Relaxed surfaces of Nb5B6 (Cmmm)

Miller indices refer to the conventional cell with roughly a = 3.2 Å, b = 22.9 Å, c = 3.3 Å. A slab's termination, or an adsorbate's site, needn't be the most stable one. Unless it was free, the lattice is the bulk crystal's, which may come from another functional.

A (010) slab with N added as an adsorbate (B24NNb20), relaxed in RPBE with the first 20 atoms held:
45
Lattice="0 6.6525 0 -6.345 -3.3263 0 0 0 24.412" pbc="T T F"
Nb -3.173 -1.663 6.149
Nb -3.173 1.663 6.149
Nb 0 1.663 6.149
Nb 0 4.989 6.149
B -4.759 0 6.911
B -1.586 0 6.911
B -4.759 3.326 6.911
B -1.586 3.326 6.911
B -3.173 0 7.866
B 0 0 7.866
B -3.173 3.326 7.866
B 0 3.326 7.866
Nb -4.759 -1.663 8.662
Nb -4.759 1.663 8.662
Nb -1.586 1.663 8.662
Nb -1.586 4.989 8.662
Nb -3.173 0 10.533
Nb 0 0 10.533
Nb -3.173 3.326 10.533
Nb 0 3.326 10.533
B -4.763 -1.663 11.269
B -4.755 1.663 11.269
B -1.586 1.663 11.26
B -1.586 4.989 11.261
B -6.343 -1.663 12.239
B -3.174 -1.663 12.22
B -6.343 1.663 12.22
B -3.175 1.663 12.239
Nb -4.759 0 13.149
Nb -1.586 0.024 13.128
Nb -4.759 3.326 13.149
Nb -1.586 3.302 13.128
B -3.207 -1.663 14.031
B -6.311 1.663 14.031
B -6.344 -1.663 14.112
B -3.173 1.663 14.113
B -1.586 4.99 14.842
B -1.586 1.663 15.025
B -4.773 -1.663 15.068
B -4.745 1.663 15.068
Nb -3.132 -0.081 15.712
Nb -3.132 3.407 15.713
Nb -0.04 3.407 15.712
Nb -0.04 6.572 15.713
N -1.586 4.99 16.391
